Relaxed crystal structures

TaSe2 (P63mc), relaxed in vdW-DF3-opt2:
{"group": "P6_3mc", "cell": {"a": 3.442, "c": 25.365}, "sites": [["Ta", "2b", "1/3", "2/3", 0], ["Ta", "2b", "1/3", "2/3", 0.2484], ["Se", "2a", 0, 0, 0.066], ["Se", "2a", 0, 0, 0.4336], ["Se", "2b", "1/3", "2/3", 0.6822], ["Se", "2b", "1/3", "2/3", 0.8147]]}

NbTe2 (P63mc), relaxed in vdW-DF3-opt2:
{"group": "P6_3mc", "cell": {"a": 3.668, "c": 26.926}, "sites": [["Nb", "2b", "1/3", "2/3", 0], ["Nb", "2b", "1/3", "2/3", 0.247], ["Te", "2a", 0, 0, 0.0676], ["Te", "2a", 0, 0, 0.4315], ["Te", "2b", "1/3", "2/3", 0.6791], ["Te", "2b", "1/3", "2/3", 0.8154]]}

TaS2 (P63mc), relaxed in vdW-DF3-opt2:
{"group": "P6_3mc", "cell": {"a": 3.313, "c": 24.033}, "sites": [["Ta", "2b", "1/3", "2/3", 0], ["Ta", "2b", "1/3", "2/3", 0.2478], ["S", "2a", 0, 0, 0.065], ["S", "2a", 0, 0, 0.4346], ["S", "2b", "1/3", "2/3", 0.6826], ["S", "2b", "1/3", "2/3", 0.8131]]}

TaTe2 (P63mc), relaxed in vdW-DF3-opt2:
{"group": "P6_3mc", "cell": {"a": 3.669, "c": 27.113}, "sites": [["Ta", "2b", "1/3", "2/3", 0], ["Ta", "2b", "1/3", "2/3", 0.2474], ["Te", "2a", 0, 0, 0.067], ["Te", "2a", 0, 0, 0.4322], ["Te", "2b", "1/3", "2/3", 0.6802], ["Te", "2b", "1/3", "2/3", 0.8152]]}

NbSe2 (P63mc), relaxed in vdW-DF3-opt2:
{"group": "P6_3mc", "cell": {"a": 3.447, "c": 25.017}, "sites": [["Nb", "2b", "1/3", "2/3", 0], ["Nb", "2b", "1/3", "2/3", 0.2474], ["Se", "2a", 0, 0, 0.0668], ["Se", "2a", 0, 0, 0.4325], ["Se", "2b", "1/3", "2/3", 0.6804], ["Se", "2b", "1/3", "2/3", 0.8148]]}

NbTe2 (P63mc), relaxed in r2SCAN+D4:
{"group": "P6_3mc", "cell": {"a": 3.715, "c": 28.117}, "sites": [["Nb", "2b", "1/3", "2/3", 0], ["Nb", "2b", "1/3", "2/3", 0.2487], ["Te", "2a", 0, 0, 0.0644], ["Te", "2a", 0, 0, 0.435], ["Te", "2b", "1/3", "2/3", 0.6841], ["Te", "2b", "1/3", "2/3", 0.8135]]}
